Relaxed surfaces of CaHf3N4 (Pm-3m)

Miller indices refer to the conventional cell with roughly a = 4.6 Å. A slab's termination, or an adsorbate's site, needn't be the most stable one. Unless it was free, the lattice is the bulk crystal's, which may come from another functional.

A (100) slab with CaHfN2 beyond the crystal's formula (Ca3Hf7N10), relaxed in r2SCAN+rVV10:
20
Lattice="4.5651 0 0 0 4.5651 0 0 0 24.1502" pbc="T T F"
Ca 0 0 7.213
N 2.283 0 7.613
N 0 2.283 7.613
Hf 2.283 2.283 7.688
N 0 0 9.764
Hf 2.283 0 9.81
Hf 0 2.283 9.81
N 2.283 2.283 9.768
Ca 0 0 12.075
N 2.283 0 12.075
N 0 2.283 12.075
Hf 2.283 2.283 12.075
Hf 2.283 0 14.34
Hf 0 2.283 14.34
N 0 0 14.387
N 2.283 2.283 14.383
N 2.283 0 16.537
N 0 2.283 16.537
Hf 2.283 2.283 16.462
Ca 0 0 16.937

A (100) slab with Ca2N2 beyond the crystal's formula (Ca6Hf12N18), relaxed in r2SCAN+rVV10:
36
Lattice="4.5651 0 0 0 9.1302 0 0 0 24.1502" pbc="T T F"
Ca 0 0.039 7.224
Ca 0 4.526 7.224
N 2.283 4.745 7.612
N 0 6.848 7.567
Hf 2.283 6.848 7.632
N 2.283 8.951 7.612
Hf 2.283 0.126 9.641
Hf 2.283 4.439 9.641
N 0 0.072 9.699
N 0 4.493 9.699
Hf 0 6.848 9.744
N 2.283 6.848 9.734
N 2.283 2.283 9.925
Hf 0 2.283 10.01
N 0 6.848 12.034
Hf 2.283 6.848 11.972
Ca 0 0 12.075
N 2.283 0 12.075
N 0 2.283 12.116
Ca 0 4.565 12.075
N 2.283 4.565 12.075
Hf 2.283 2.283 12.178
Hf 0 6.848 14.141
N 2.283 6.848 14.225
Hf 0 2.283 14.407
N 2.283 2.283 14.416
N 0 4.637 14.451
Hf 2.283 4.691 14.509
Hf 2.283 9.004 14.509
N 0 9.058 14.451
N 2.283 0.18 16.538
Hf 2.283 2.283 16.519
N 2.283 4.385 16.538
N 0 2.283 16.583
Ca 0 4.604 16.926
Ca 0 9.091 16.926

A (100) slab with Ca2Hf2N2 beyond the crystal's formula (Ca6Hf14N18), relaxed in r2SCAN+rVV10:
38
Lattice="6.456 0 0 0 6.456 0 0 0 24.1502" pbc="T T F"
Ca 6.363 0.093 7.162
Ca 3.321 3.135 7.162
N 1.614 4.842 7.544
N 1.614 1.614 7.574
N 4.842 4.842 7.574
Hf 0.134 3.362 7.658
Hf 3.094 6.322 7.658
N 6.438 0.018 9.746
N 3.246 3.21 9.746
N 3.231 0.003 9.784
Hf 1.614 1.614 9.764
N 6.453 3.225 9.784
Hf 1.614 4.842 9.815
Hf 4.842 4.842 9.764
Hf 4.842 1.614 9.887
N 4.842 1.614 12.028
Ca 0 0 12.075
Hf 3.228 0 12.075
N 1.614 1.614 12.075
Hf 0 3.228 12.075
Ca 3.228 3.228 12.075
N 1.614 4.842 12.122
N 4.842 4.842 12.075
Hf 4.842 1.614 14.336
Hf 1.614 4.842 14.263
Hf 1.614 1.614 14.386
N 0.003 3.231 14.366
N 3.21 3.246 14.404
Hf 4.842 4.842 14.386
N 0.018 6.438 14.404
N 3.225 6.453 14.366
Hf 3.362 0.134 16.492
Hf 6.322 3.094 16.492
N 1.614 1.614 16.576
N 4.842 1.614 16.606
N 4.842 4.842 16.576
Ca 3.135 3.321 16.988
Ca 0.093 6.363 16.988

A (100) slab with Ca2Hf2N2 beyond the crystal's formula (Ca6Hf14N18), relaxed in r2SCAN+rVV10:
38
Lattice="6.456 0 0 0 6.456 0 0 0 24.1502" pbc="T T F"
Ca 0 0 7.109
Ca 3.228 3.228 7.097
N 1.619 1.619 7.644
N 4.837 1.619 7.644
N 1.619 4.837 7.644
N 4.837 4.837 7.644
Hf 3.228 0 7.717
Hf 0 3.228 7.717
N 0 0 9.819
N 3.228 0 9.784
Hf 1.538 1.538 9.828
Hf 4.918 1.538 9.828
N 0 3.228 9.784
Hf 1.538 4.918 9.828
Hf 4.918 4.918 9.828
Ca 3.228 3.228 11.957
Hf 3.228 0 12.075
N 1.614 1.614 12.075
N 4.842 1.614 12.075
Hf 0 3.228 12.075
N 1.614 4.842 12.075
N 4.842 4.842 12.075
Ca 0 0 12.193
Hf 1.69 1.69 14.322
Hf 4.766 1.69 14.322
N 3.228 3.228 14.331
Hf 1.69 4.766 14.322
Hf 4.766 4.766 14.322
N 3.228 0 14.366
N 0 3.228 14.366
Hf 3.228 0 16.433
Hf 0 3.228 16.433
N 1.609 1.609 16.506
N 4.847 1.609 16.506
N 1.609 4.847 16.506
N 4.847 4.847 16.506
Ca 3.228 3.228 17.041
Ca 0 0 17.053
